Relaxed crystal structures

Nd2CdSb4 (P-4m2), relaxed in r2SCAN+rVV10:
{"group": "P-4m2", "cell": {"a": 4.313, "c": 10.922}, "sites": [["Nd", "2g", 0, 0.5, 0.2652], ["Cd", "1a", 0, 0, 0], ["Sb", "1c", 0.5, 0.5, 0.5], ["Sb", "1d", 0, 0, 0.5], ["Sb", "2g", 0, 0.5, 0.8312]]}

Dy2NiSb4 (P-4m2), relaxed in r2SCAN+rVV10:
{"group": "P-4m2", "cell": {"a": 4.285, "c": 9.291}, "sites": [["Dy", "2g", 0, 0.5, 0.2341], ["Ni", "1a", 0, 0, 0], ["Sb", "1c", 0.5, 0.5, 0.5], ["Sb", "1d", 0, 0, 0.5], ["Sb", "2g", 0, 0.5, 0.8702]]}

Pr2MgSb4 (P-4m2), relaxed in r2SCAN+rVV10:
{"group": "P-4m2", "cell": {"a": 4.294, "c": 11.31}, "sites": [["Pr", "2g", 0, 0.5, 0.2703], ["Mg", "1a", 0, 0, 0], ["Sb", "1c", 0.5, 0.5, 0.5], ["Sb", "1d", 0, 0, 0.5], ["Sb", "2g", 0, 0.5, 0.8348]]}

Ce2CdSb4 (P-4m2), relaxed in r2SCAN+rVV10:
{"group": "P-4m2", "cell": {"a": 4.345, "c": 10.799}, "sites": [["Ce", "2g", 0, 0.5, 0.2644], ["Cd", "1a", 0, 0, 0], ["Sb", "1c", 0.5, 0.5, 0.5], ["Sb", "1d", 0, 0, 0.5], ["Sb", "2g", 0, 0.5, 0.8296]]}

Ce2ZnSb4 (P-4m2), relaxed in r2SCAN+rVV10:
{"group": "P-4m2", "cell": {"a": 4.358, "c": 10.136}, "sites": [["Ce", "2g", 0, 0.5, 0.2492], ["Zn", "1a", 0, 0, 0], ["Sb", "1c", 0.5, 0.5, 0.5], ["Sb", "1d", 0, 0, 0.5], ["Sb", "2g", 0, 0.5, 0.8489]]}

Ce2CoSb4 (P-4m2), relaxed in r2SCAN+rVV10:
{"group": "P-4m2", "cell": {"a": 4.384, "c": 9.541}, "sites": [["Ce", "2g", 0, 0.5, 0.233], ["Co", "1a", 0, 0, 0], ["Sb", "1c", 0.5, 0.5, 0.5], ["Sb", "1d", 0, 0, 0.5], ["Sb", "2g", 0, 0.5, 0.8709]]}
